Relaxed structures from a DFT study of an adatom of Pd on free-standing monolayer InSe

They can include metastable forms and reference structures, such as a clean host or a free molecule. Learned potentials proposed many of the starting structures, and made any amorphous part.

A slab (In72PdSe72, charge +1, net moment 1 μB), relaxed in r2SCAN+rVV10:
145
Lattice="24.0428 0 0 -12.0214 20.8217 0 0 0 21" pbc="T T F"
Se -0.007 2.31 7.702
Se 4.023 2.308 7.667
Se 8.023 2.311 7.665
Se 12.021 2.31 7.667
Se 16.011 2.301 7.659
Se 20.047 2.302 7.676
Se -2.001 5.799 7.67
Se 2.006 5.801 7.667
Se 6.02 5.79 7.659
Se 10.026 5.786 7.666
Se 14.03 5.787 7.672
Se 18.039 5.803 7.674
Se -4.006 9.257 7.691
Se -0.002 9.257 7.685
Se 4.009 9.263 7.666
Se 8.02 9.26 7.667
Se 12.028 9.258 7.674
Se 16.032 9.259 7.683
Se -6.01 12.725 7.687
Se -2.007 12.724 7.685
Se 1.998 12.724 7.677
Se 6.008 12.726 7.669
Se 10.023 12.728 7.674
Se 14.03 12.725 7.684
Se -8.012 16.194 7.691
Se -4.009 16.192 7.685
Se -0.006 16.191 7.681
Se 3.997 16.19 7.675
Se 7.995 16.185 7.661
Se 12.041 16.191 7.677
Se -10.003 19.659 7.672
Se -6.009 19.662 7.684
Se -2.007 19.66 7.676
Se 1.995 19.658 7.674
Se 5.999 19.657 7.672
Se 10.014 19.679 7.678
In 12.014 -0.001 8.949
In -2.01 3.497 8.926
In 2.028 3.485 8.905
In 6.032 3.481 8.937
In 10.022 3.474 8.943
In 14.013 3.474 8.943
In 18.017 3.471 8.881
In 8.025 6.947 8.94
In 12.023 6.945 8.947
In 4.027 6.954 8.937
In 6.016 10.412 8.945
In 10.022 10.41 8.948
In 8.011 13.868 8.946
In 5.995 17.34 8.95
In 10.011 17.338 8.885
In -12.001 20.803 8.928
In 3.99 20.813 8.948
In 7.992 20.809 8.94
In 4.02 0 8.955
In 8.02 0.003 8.952
In 16.021 6.948 8.954
In -4.002 6.952 8.962
In 0.006 6.951 8.954
In -6.012 10.416 8.964
In -2.002 10.418 8.965
In 2.009 10.414 8.954
In 14.025 10.411 8.959
In -8.011 13.878 8.964
In -4.007 13.882 8.965
In -0.002 13.88 8.96
In 4.003 13.875 8.951
In 12.024 13.871 8.956
In -10.006 17.349 8.964
In -6.004 17.349 8.965
In -2.006 17.35 8.959
In 1.994 17.345 8.956
In 4.024 0.008 11.741
In 8.019 0.004 11.738
In 12.008 -0.001 11.734
In 2.084 3.517 11.679
In 6.049 3.487 11.722
In 10.025 3.476 11.73
In 14.005 3.476 11.73
In 17.949 3.5 11.66
In 21.94 3.58 11.713
In 8.03 6.95 11.726
In 12.024 6.946 11.733
In 16.02 6.948 11.741
In 0.015 6.951 11.741
In 4.041 6.965 11.722
In -6.013 10.416 11.749
In -2.002 10.416 11.75
In 2.009 10.412 11.739
In 6.02 10.414 11.732
In 10.024 10.41 11.735
In 14.025 10.411 11.746
In -8.011 13.877 11.75
In -0.003 13.879 11.746
In 3.999 13.869 11.736
In 8.009 13.861 11.733
In 12.023 13.87 11.743
In -2.007 17.35 11.745
In 1.991 17.344 11.742
In 5.985 17.326 11.736
In 10.001 17.265 11.664
In -6.006 17.351 11.75
In 12.066 20.682 11.714
In 3.974 20.812 11.734
In 7.918 20.766 11.719
In -4.008 6.958 11.751
In -4.007 13.881 11.751
In -10.004 17.342 11.753
Pd 22.307 1.314 13.04
Se 4.037 2.331 12.997
Se 8.026 2.318 13.013
Se 12.021 2.312 13.013
Se 16.025 2.314 13
Se 2.033 5.802 12.998
Se 6.027 5.793 13.004
Se 10.025 5.787 13.008
Se 14.026 5.782 13.013
Se 18.038 5.761 13.004
Se -4.008 9.256 13.03
Se 0.004 9.252 13.021
Se 4.017 9.262 13.014
Se 8.02 9.258 13.009
Se 12.023 9.254 13.018
Se 16.031 9.251 13.025
Se -6.011 12.724 13.03
Se -2.005 12.723 13.028
Se 2 12.719 13.02
Se 6.009 12.724 13.015
Se 10.017 12.725 13.015
Se 14.024 12.727 13.026
Se -8.013 16.193 13.03
Se -4.009 16.195 13.027
Se -0.006 16.192 13.022
Se 3.994 16.18 13.018
Se 8.012 16.191 13.003
Se 12.004 16.212 13.007
Se 5.958 19.634 13.033
Se -6.009 19.67 13.02
Se -2.009 19.666 13.019
Se 1.985 19.662 13.017
Se 19.919 2.278 13.087
Se -1.993 5.802 13.059
Se 9.931 19.583 13.089
Se -9.996 19.666 13.059
Se 0.282 2.476 13.341

A slab (In72PdSe72, charge +1, net moment 1 μB), relaxed in r2SCAN+rVV10:
145
Lattice="24.0428 0 0 -12.0214 20.8217 0 0 0 21" pbc="T T F"
Se 0.012 2.377 7.248
Se -9.955 19.642 7.247
Se 9.955 19.628 7.229
Se 4.041 2.332 7.276
Se 8.034 2.318 7.321
Se 12.031 2.314 7.329
Se 16.03 2.314 7.331
Se 20.028 2.316 7.319
Se -2.006 5.793 7.34
Se 2.014 5.807 7.315
Se 6.025 5.798 7.321
Se 10.03 5.79 7.327
Se 14.032 5.787 7.335
Se 18.034 5.788 7.339
Se -4.008 9.254 7.344
Se -0.002 9.258 7.333
Se 4.009 9.263 7.327
Se 8.02 9.262 7.329
Se 12.029 9.258 7.335
Se 16.033 9.257 7.344
Se -6.01 12.723 7.344
Se -2.007 12.722 7.339
Se 1.998 12.722 7.333
Se 6.005 12.722 7.329
Se 10.019 12.725 7.331
Se 14.03 12.724 7.339
Se -8.007 16.187 7.34
Se -4.005 16.191 7.334
Se -0.005 16.19 7.333
Se 3.995 16.187 7.327
Se 7.995 16.18 7.316
Se 12.02 16.187 7.319
Se -5.984 19.662 7.315
Se -1.995 19.662 7.327
Se 1.999 19.661 7.329
Se 5.989 19.655 7.316
In 12.012 20.815 8.31
In 4.04 0.025 8.544
In 2.042 3.486 8.544
In 8.037 0.008 8.6
In 12.024 0.002 8.607
In 16.014 0 8.604
In -2.004 3.471 8.566
In 6.039 3.486 8.585
In 10.035 3.479 8.603
In 14.027 3.475 8.609
In 18.02 3.477 8.606
In 12.029 6.945 8.611
In 16.028 6.944 8.617
In 20.028 6.948 8.621
In 0.008 6.951 8.604
In 4.025 6.955 8.6
In 8.031 6.95 8.603
In -6.009 10.411 8.623
In -2.003 10.413 8.617
In 2.005 10.412 8.61
In 6.015 10.412 8.607
In 10.023 10.409 8.609
In 14.028 10.408 8.618
In -4.005 13.88 8.617
In -0.003 13.879 8.612
In 4.001 13.875 8.607
In 8.008 13.868 8.604
In 12.022 13.868 8.606
In 16.032 13.87 8.621
In -10.017 17.35 8.567
In 1.996 17.348 8.607
In 5.994 17.341 8.596
In 10 17.335 8.563
In -5.998 17.352 8.604
In -2.001 17.351 8.61
In 7.992 20.814 8.563
In 11.958 20.783 11.066
In 4.092 0.081 11.33
In 2.116 3.503 11.33
In 8.038 0.009 11.386
In 12.022 0.002 11.393
In 16.009 -0.002 11.39
In 19.976 0 11.351
In 6.063 3.5 11.374
In 10.039 3.481 11.388
In 14.024 3.475 11.395
In 18.006 3.479 11.393
In 21.968 3.468 11.361
In 0.008 6.937 11.387
In 12.03 6.945 11.397
In 16.028 6.945 11.404
In 20.031 6.941 11.407
In 4.027 6.956 11.386
In 8.034 6.953 11.388
In -6.009 10.411 11.41
In -2.002 10.409 11.403
In 2.002 10.407 11.396
In 6.013 10.41 11.393
In 10.022 10.407 11.395
In 14.028 10.408 11.404
In -4.007 13.883 11.403
In -0.005 13.878 11.398
In 3.998 13.874 11.393
In 8.003 13.864 11.39
In 12.016 13.854 11.393
In 16.027 13.876 11.407
In 1.993 17.347 11.393
In 5.99 17.339 11.381
In 9.988 17.3 11.352
In 13.987 17.291 11.361
In -6.01 17.36 11.387
In -2.007 17.351 11.395
Se 0.063 2.286 12.543
Se -10.009 19.731 12.546
Se 10.03 19.672 12.574
Se 4.051 2.339 12.666
Se 8.033 2.321 12.663
Se 12.028 2.314 12.672
Se 16.026 2.308 12.674
Se 20.023 2.291 12.661
Se -1.99 5.751 12.662
Se 2.019 5.772 12.652
Se 6.026 5.796 12.663
Se 10.026 5.788 12.671
Se 14.029 5.784 12.677
Se 18.034 5.779 12.682
Se -4.002 9.248 12.684
Se 0.001 9.239 12.673
Se 4.009 9.254 12.673
Se 8.018 9.259 12.672
Se 12.024 9.257 12.677
Se 16.031 9.255 12.684
Se -6.013 12.731 12.684
Se -2.007 12.722 12.678
Se 1.998 12.718 12.673
Se 6.004 12.721 12.672
Se 10.012 12.724 12.673
Se 14.021 12.728 12.682
Se -8.036 16.222 12.662
Se -4.02 16.203 12.673
Se -0.008 16.192 12.673
Se 3.998 16.189 12.668
Se 8.001 16.189 12.661
Se 11.995 16.195 12.662
Se -6.013 19.684 12.652
Se -2.002 19.666 12.673
Se 1.998 19.66 12.672
Se 6 19.656 12.66
Pd 0.177 0.101 13.771

A slab (In72PdSe72, charge +1, net moment 1 μB), relaxed in r2SCAN+rVV10:
145
Lattice="24.0428 0 0 -12.0214 20.8217 0 0 0 21" pbc="T T F"
Se 0.044 2.34 7.176
Se 20.027 2.342 7.186
Se -1.999 5.831 7.223
Se -9.972 19.644 7.218
Se 5.954 19.632 7.181
Se 10.037 19.646 7.187
Se 4.026 2.319 7.272
Se 8.025 2.315 7.288
Se 12.023 2.316 7.292
Se 16.022 2.318 7.292
Se 2.019 5.797 7.273
Se 6.023 5.79 7.287
Se 10.025 5.787 7.3
Se 14.025 5.788 7.302
Se 18.027 5.791 7.303
Se -4.011 9.264 7.287
Se 0.004 9.268 7.279
Se 4.014 9.262 7.288
Se 8.021 9.257 7.299
Se 12.025 9.255 7.307
Se 16.027 9.254 7.305
Se -6.013 12.722 7.297
Se -2.007 12.726 7.287
Se 2.002 12.724 7.286
Se 6.013 12.724 7.291
Se 10.022 12.721 7.301
Se 14.026 12.722 7.304
Se -8.006 16.185 7.285
Se -4.007 16.19 7.287
Se -0.009 16.189 7.282
Se 3.992 16.18 7.271
Se 8.014 16.186 7.29
Se 12.026 16.186 7.301
Se -5.995 19.661 7.278
Se -2.004 19.663 7.287
Se 1.984 19.659 7.272
In 0.036 0.015 8.405
In -1.976 3.491 8.41
In 7.983 20.807 8.353
In 4.025 0.001 8.535
In 2.021 3.48 8.529
In 18.046 3.462 8.521
In -3.996 6.954 8.548
In 0.01 6.954 8.537
In 5.989 17.348 8.524
In -10 17.355 8.545
In 10.018 17.369 8.515
In 3.994 20.805 8.526
In 8.021 0.002 8.564
In 12.013 0 8.564
In 6.026 3.478 8.559
In 10.021 3.474 8.572
In 14.013 3.477 8.572
In 4.022 6.95 8.559
In 8.021 6.944 8.574
In 12.02 6.943 8.582
In 16.018 6.948 8.582
In -6.011 10.414 8.576
In -2.001 10.416 8.561
In 2.009 10.414 8.564
In 6.016 10.411 8.571
In 10.02 10.407 8.582
In 14.026 10.411 8.584
In -8.01 13.878 8.576
In -4.007 13.881 8.569
In -0.003 13.879 8.564
In 4.003 13.874 8.563
In 8.015 13.866 8.569
In 12.024 13.867 8.58
In -2.006 17.35 8.564
In 1.991 17.344 8.551
In -6.004 17.35 8.56
In 7.918 20.771 11.118
In 0.069 0.011 11.182
In -1.964 3.519 11.188
In 4.023 0.003 11.322
In 8.017 0.001 11.35
In 12.013 -0.002 11.349
In 2.056 3.499 11.327
In 6.03 3.479 11.345
In 17.945 3.502 11.326
In -3.998 6.945 11.333
In 0.011 6.951 11.324
In 4.025 6.952 11.345
In -2.002 10.412 11.347
In 2.006 10.411 11.35
In -0.004 13.878 11.349
In 4.001 13.874 11.348
In -2.008 17.349 11.349
In 1.99 17.343 11.336
In 5.986 17.34 11.311
In 10.004 17.252 11.321
In -10.008 17.356 11.33
In -6.008 17.351 11.346
In 3.985 20.807 11.313
In 10.018 3.473 11.358
In 14.001 3.477 11.358
In 8.02 6.943 11.361
In 12.02 6.943 11.369
In 16.016 6.949 11.368
In -6.008 10.412 11.361
In 6.013 10.409 11.357
In 10.02 10.407 11.368
In 14.026 10.41 11.371
In -8.011 13.881 11.361
In -4.007 13.88 11.354
In 8.008 13.855 11.355
In 12.024 13.864 11.366
Se 20.115 2.242 12.471
Se -0.031 2.294 12.537
Se 9.997 19.77 12.455
Se 4.017 2.31 12.611
Se 8.016 2.312 12.631
Se 12.019 2.306 12.637
Se 16.022 2.291 12.618
Se -1.993 5.749 12.58
Se 2.007 5.792 12.611
Se 6.012 5.784 12.63
Se 10.019 5.782 12.641
Se 14.027 5.779 12.646
Se 18.048 5.774 12.626
Se -4 9.241 12.626
Se 0 9.245 12.619
Se 4.007 9.256 12.631
Se 8.014 9.255 12.64
Se 12.024 9.255 12.647
Se 16.035 9.254 12.647
Se -6.009 12.725 12.637
Se -2.004 12.72 12.629
Se 2.001 12.723 12.628
Se 6.004 12.725 12.636
Se 10.015 12.728 12.644
Se 14.029 12.729 12.646
Se -8.022 16.206 12.624
Se -4.011 16.195 12.629
Se -0.003 16.192 12.625
Se 4.005 16.199 12.612
Se 7.992 16.199 12.615
Se 12.022 16.212 12.623
Se -10.042 19.69 12.578
Se -6.018 19.668 12.619
Se -2.006 19.662 12.628
Se 2.006 19.659 12.613
Se 6.028 19.674 12.567
Pd 21.899 1.064 13.824

A slab (In72PdSe72, charge +1, net moment 1 μB), relaxed in HSE06:
145
Lattice="24.2335 0 0 -12.1167 20.9868 0 0 0 21" pbc="T T F"
Se -0.005 2.329 7.726
Se 4.056 2.326 7.687
Se 8.086 2.329 7.686
Se 12.116 2.33 7.688
Se 16.139 2.321 7.679
Se 20.206 2.322 7.698
Se -2.019 5.841 7.697
Se 2.022 5.848 7.687
Se 6.067 5.835 7.682
Se 10.103 5.832 7.689
Se 14.139 5.832 7.693
Se 18.179 5.848 7.693
Se -4.04 9.328 7.709
Se -0.003 9.329 7.703
Se 4.041 9.336 7.686
Se 8.082 9.332 7.689
Se 12.121 9.33 7.695
Se 16.156 9.33 7.702
Se -6.06 12.825 7.705
Se -2.024 12.823 7.703
Se 2.013 12.823 7.694
Se 6.056 12.826 7.688
Se 10.101 12.827 7.694
Se 14.138 12.825 7.703
Se -8.078 16.322 7.709
Se -4.043 16.32 7.703
Se -0.008 16.318 7.697
Se 4.027 16.317 7.691
Se 8.061 16.314 7.679
Se 12.134 16.318 7.693
Se -10.088 19.817 7.698
Se -6.059 19.818 7.703
Se -2.025 19.816 7.694
Se 2.009 19.814 7.691
Se 6.042 19.811 7.682
Se 10.095 19.836 7.699
In 12.108 -0.001 8.945
In -2.025 3.52 8.929
In 2.048 3.514 8.902
In 6.081 3.508 8.938
In 10.101 3.502 8.943
In 14.123 3.502 8.944
In 18.16 3.5 8.88
In 4.059 7.01 8.938
In 8.087 7.001 8.942
In 12.116 6.999 8.948
In 6.063 10.495 8.943
In 10.1 10.492 8.948
In 4.033 13.983 8.946
In 8.075 13.978 8.944
In 2.008 17.483 8.949
In 6.041 17.477 8.942
In 10.091 17.475 8.881
In -12.1 20.972 8.931
In 4.02 20.978 8.942
In 8.049 20.97 8.93
In 4.051 0 8.954
In 8.082 0.003 8.95
In -4.039 7.007 8.961
In 0.006 7.006 8.954
In 16.146 7.003 8.953
In -6.062 10.497 8.96
In -2.02 10.499 8.961
In 2.024 10.496 8.95
In 14.135 10.493 8.957
In -8.077 13.987 8.96
In -4.04 13.99 8.96
In -0.004 13.989 8.954
In 12.118 13.98 8.954
In -10.088 17.484 8.961
In -6.054 17.486 8.961
In -2.023 17.487 8.954
In 12.102 -0.001 11.745
In 6.098 3.513 11.737
In 10.105 3.503 11.744
In 14.117 3.502 11.745
In 18.086 3.534 11.674
In 2.117 3.554 11.689
In 22.115 3.607 11.73
In 4.071 7.022 11.738
In 8.091 7.003 11.742
In 12.117 7 11.748
In 6.067 10.497 11.744
In 10.101 10.492 11.748
In 4.03 13.979 11.745
In 8.072 13.973 11.745
In 10.083 17.395 11.675
In 2.006 17.481 11.749
In 6.031 17.463 11.742
In 12.163 20.848 11.732
In 7.972 20.926 11.721
In 4.004 20.976 11.742
In 4.058 0.007 11.754
In 8.082 0.003 11.75
In -4.046 7.015 11.764
In 0.014 7.008 11.754
In 16.144 7.003 11.755
In -6.063 10.498 11.76
In -2.019 10.498 11.76
In 2.024 10.495 11.75
In 14.134 10.492 11.758
In -8.076 13.985 11.76
In -4.04 13.99 11.76
In -0.004 13.988 11.754
In 12.117 13.979 11.756
In -10.085 17.474 11.764
In -6.054 17.487 11.76
In -2.024 17.487 11.754
Se 4.07 2.347 12.992
Se 8.091 2.335 13.005
Se 12.116 2.329 13.004
Se 16.154 2.329 12.992
Se 2.047 5.848 12.992
Se 6.072 5.837 12.997
Se 10.102 5.831 13.001
Se 14.135 5.827 13.006
Se 18.178 5.809 13
Se -2.015 5.852 13.048
Se -4.042 9.331 13.019
Se 0.003 9.327 13.011
Se 4.048 9.337 13.005
Se 8.082 9.331 13.002
Se 12.116 9.327 13.009
Se 16.156 9.325 13.015
Se -6.06 12.825 13.018
Se -2.021 12.824 13.015
Se 2.015 12.82 13.008
Se 6.055 12.826 13.004
Se 10.094 12.826 13.006
Se 14.134 12.827 13.015
Se -8.076 16.319 13.019
Se -4.041 16.322 13.015
Se -0.006 16.32 13.009
Se 4.025 16.308 13.004
Se 8.074 16.322 12.992
Se 12.099 16.337 13.001
Se -10.074 19.814 13.048
Se -6.057 19.824 13.011
Se -2.025 19.82 13.008
Se 2 19.817 13.004
Se 6.001 19.787 13.02
Pd 22.488 1.326 13.098
Se 20.095 2.282 13.064
Se 10.006 19.761 13.064
Se 0.279 2.489 13.321

A slab (In72PdSe72, charge +2), relaxed in HSE06:
145
Lattice="24.2335 0 0 -12.1167 20.9868 0 0 0 21" pbc="T T F"
Se 20.421 2.203 7.555
Se 0.175 2.282 7.561
Se 10.228 19.699 7.563
Se -2.004 5.973 7.654
Se 5.944 19.74 7.654
Se -10.014 19.775 7.737
Se 4.132 2.323 7.778
Se 6.102 5.83 7.836
Se 2.054 5.853 7.786
Se 4.058 9.335 7.825
Se 0.015 9.371 7.821
Se 2.02 12.827 7.834
Se 6.063 12.808 7.825
Se 10.12 12.791 7.836
Se -8.034 16.284 7.825
Se 4.011 16.292 7.822
Se 8.076 16.285 7.786
Se 12.172 16.251 7.779
Se -6.001 19.805 7.825
Se 8.144 2.331 7.871
Se 10.143 5.821 7.913
Se -4.04 9.325 7.9
Se 8.105 9.314 7.86
Se 12.148 9.295 7.913
Se -6.044 12.791 7.885
Se -2.017 12.83 7.856
Se 14.171 12.772 7.871
Se -4.017 16.312 7.858
Se -0.001 16.322 7.856
Se -1.981 19.828 7.885
Se 2.022 19.826 7.899
Se 12.204 2.344 7.967
Se 14.182 5.805 7.996
Se 16.19 9.248 7.967
Se 16.239 2.327 8.121
Se 18.223 5.762 8.122
In -1.795 3.566 8.674
In 8.132 20.762 8.677
In 18.507 3.307 8.864
In -12.061 20.957 8.885
In 2.091 3.486 8.957
In 0.037 7.03 9.02
In 6.049 17.444 9.021
In 10.144 17.437 8.958
In -10.062 17.459 9.036
In -8.032 20.974 9.036
In 6.108 3.502 9.092
In -3.92 7.025 9.149
In 4.079 7.006 9.069
In 8.095 6.996 9.128
In -1.994 10.515 9.112
In 2.048 10.504 9.088
In 6.076 10.485 9.096
In 10.108 10.481 9.128
In 12.139 13.949 9.092
In -8.061 13.977 9.121
In -4.029 13.99 9.125
In 0.01 13.988 9.107
In 4.046 13.964 9.088
In 8.09 13.954 9.069
In -6.039 17.48 9.096
In -2.012 17.484 9.125
In 2.016 17.459 9.112
In 4.074 20.872 9.15
In -4.016 20.982 9.121
In 10.123 3.497 9.168
In 12.119 6.996 9.201
In -6.044 10.495 9.18
In 14.151 10.474 9.169
In 0.008 20.976 9.18
In 14.138 3.525 9.298
In 16.134 6.982 9.298
Se 19.622 2.663 11.357
In -1.724 3.812 11.443
In 7.954 20.581 11.447
In 24.221 0.009 11.688
In 4.025 0.003 11.834
In 2.009 3.512 11.764
In 0.039 7.056 11.838
In 6.028 17.43 11.838
In -10.105 17.503 11.834
In 10.08 17.496 11.764
In 6.031 3.505 11.892
In -3.958 7.05 11.947
In 4.056 7.006 11.869
In 8.061 7.004 11.93
In -2.002 10.526 11.914
In 2.043 10.506 11.889
In 6.063 10.493 11.898
In 10.084 10.506 11.93
In -8.085 14.014 11.922
In -4.041 14.006 11.926
In 0.004 13.991 11.909
In 4.041 13.968 11.889
In 8.079 13.974 11.869
In 12.098 14.015 11.892
In -6.07 17.498 11.896
In -2.032 17.486 11.926
In 2.002 17.461 11.914
In 4.034 20.893 11.948
In -4.06 20.984 11.922
In 10.038 3.503 11.97
In 12.069 7.025 12.007
In -6.06 10.529 11.977
In 14.104 10.545 11.97
In -0.03 20.973 11.977
In 13.994 3.549 12.089
In 16.041 7.095 12.089
Pd 21.663 1.489 12.407
In 17.877 3.67 12.9
Se -0.108 2.332 13.03
Se -10.164 19.862 13.04
Se 10.044 19.919 13.03
Se 3.96 2.338 13.087
Se -1.967 5.789 13.117
Se 2.006 5.808 13.07
Se 0.017 9.331 13.145
Se 4.04 9.32 13.147
Se 6.067 12.83 13.148
Se 4.046 16.31 13.145
Se 8.091 16.349 13.071
Se -8.112 16.36 13.143
Se 12.073 16.392 13.086
Se -6.105 19.834 13.143
Se 6.121 19.799 13.119
Se 8.016 2.326 13.188
Se 6.034 5.826 13.16
Se 10.059 5.832 13.228
Se 8.068 9.335 13.179
Se -4.015 9.351 13.209
Se 12.097 9.362 13.228
Se -2.015 12.837 13.179
Se 2.026 12.823 13.16
Se -6.064 12.861 13.202
Se 10.09 12.851 13.16
Se 14.111 12.885 13.188
Se -4.059 16.337 13.174
Se -0.007 16.316 13.179
Se -2.052 19.81 13.202
Se 2.012 19.791 13.209
Se 12.028 2.307 13.278
Se 14.084 5.861 13.348
Se 16.134 9.419 13.278
Se 15.923 2.188 13.445
Se 18.185 6.103 13.443

A slab (In72PdSe72, charge -1, net moment 1 μB), relaxed in r2SCAN+rVV10:
145
Lattice="24.0428 0 0 -12.0214 20.8217 0 0 0 21" pbc="T T F"
Se -0.019 2.387 7.51
Se -9.982 19.601 7.547
Se 3.989 2.301 7.594
Se 8.009 2.309 7.559
Se 12.026 2.307 7.569
Se 16.045 2.312 7.578
Se -2.01 5.792 7.599
Se 2.001 5.804 7.581
Se 6.005 5.78 7.562
Se 10.018 5.779 7.56
Se 14.029 5.778 7.568
Se 18.04 5.775 7.59
Se 12.022 9.249 7.575
Se -4.009 9.263 7.584
Se -0.002 9.269 7.584
Se 4.008 9.267 7.57
Se 8.014 9.254 7.573
Se 16.03 9.253 7.58
Se -6.018 12.733 7.592
Se -2.008 12.736 7.591
Se 2.012 12.738 7.589
Se 6.02 12.737 7.586
Se 10.03 12.726 7.602
Se 14.015 12.727 7.605
Se -4.02 16.2 7.598
Se 0.005 16.201 7.589
Se 4.031 16.201 7.604
Se 10.039 19.647 7.641
Se -6.017 19.657 7.615
Se -2.001 19.66 7.57
Se 2.014 19.661 7.576
Se 6.026 19.652 7.612
Se 20.059 2.295 7.657
Se -8.05 16.203 7.674
Se 8.063 16.218 7.697
Se 12.014 16.215 7.727
In 0.079 0.059 8.813
In 1.973 3.475 8.846
In 6.003 3.463 8.842
In 10.014 3.462 8.834
In 14.035 3.461 8.843
In 4.01 6.95 8.844
In 8.01 6.933 8.836
In 12.022 6.931 8.839
In 16.032 6.934 8.849
In 6.013 10.419 8.849
In 0.006 20.812 8.845
In 8.021 0.001 8.852
In -1.979 3.472 8.91
In 18.041 3.461 8.881
In -4.007 6.948 8.865
In -0.007 6.952 8.862
In -6.014 10.417 8.859
In -2.007 10.42 8.861
In 2.008 10.42 8.855
In 10.02 10.406 8.856
In 14.023 10.406 8.858
In -4.015 13.888 8.872
In 0.003 13.888 8.862
In 4.02 13.89 8.872
In 8.026 13.871 8.892
In 12.021 13.871 8.918
In 16.02 13.87 8.895
In -6.017 17.348 8.908
In -2.007 17.354 8.86
In 2.017 17.355 8.864
In 6.02 17.36 8.922
In -8.05 20.801 8.87
In 4.021 20.818 8.86
In 8.044 20.79 8.941
In -10.026 17.387 9.003
In 10.035 17.404 9.035
In 23.434 0.354 11.502
In 8.017 -0.002 11.631
In 16.043 -0.002 11.641
In 1.977 3.48 11.633
In 5.999 3.46 11.624
In 10.011 3.46 11.619
In 14.028 3.462 11.627
In 4.007 6.947 11.626
In 8.007 6.923 11.62
In 12.019 6.923 11.623
In 16.028 6.933 11.633
In -4.02 6.968 11.648
In -0.002 6.966 11.647
In -6.013 10.416 11.642
In -2.006 10.425 11.646
In 2.009 10.425 11.639
In 6.002 10.401 11.633
In 10.013 10.382 11.64
In 14.027 10.385 11.642
In 0.002 13.891 11.646
In -2.008 17.355 11.646
In 2.017 17.356 11.649
In 0.004 20.813 11.63
In 20.22 0.028 11.731
In -2.005 3.539 11.705
In 18.03 3.472 11.663
In 8.004 13.836 11.669
In 12.023 13.815 11.699
In -4.015 13.89 11.658
In 4.019 13.893 11.658
In 16.026 13.859 11.674
In -6.035 17.352 11.691
In 6.044 17.376 11.707
In -8.103 20.802 11.654
In 10.057 17.392 11.837
In 13.977 17.429 11.801
Se 3.994 2.327 12.891
Se 8.012 2.317 12.901
Se 12.016 2.312 12.895
Se 16.015 2.316 12.921
Se 2.01 5.811 12.903
Se 6.006 5.777 12.898
Se 10.013 5.772 12.896
Se 14.02 5.775 12.903
Se 18.025 5.8 12.922
Se 8.002 9.227 12.903
Se 12.019 9.223 12.91
Se 16.034 9.238 12.915
Se -4.012 9.278 12.925
Se 0.005 9.283 12.918
Se 4.003 9.252 12.913
Se -5.998 12.709 12.937
Se -2.001 12.736 12.921
Se 2.005 12.734 12.919
Se 5.989 12.686 12.937
Se -8.006 16.143 12.947
Se -3.999 16.199 12.935
Se 0.002 16.203 12.916
Se 4.006 16.2 12.938
Se -6.004 19.696 12.895
Se -1.998 19.67 12.913
Se 2.001 19.672 12.915
Se 6.015 19.714 12.914
Se 20.026 2.377 12.97
Se 0.008 2.452 13.016
Se -2.017 5.874 12.952
Se 10 12.662 12.951
Se 14.043 12.664 12.954
Se 7.992 16.108 12.955
Pd 11.951 19.176 13.001
Se 12.041 16.062 13.051
Se -9.715 19.574 13.286
Se 9.586 19.421 13.49
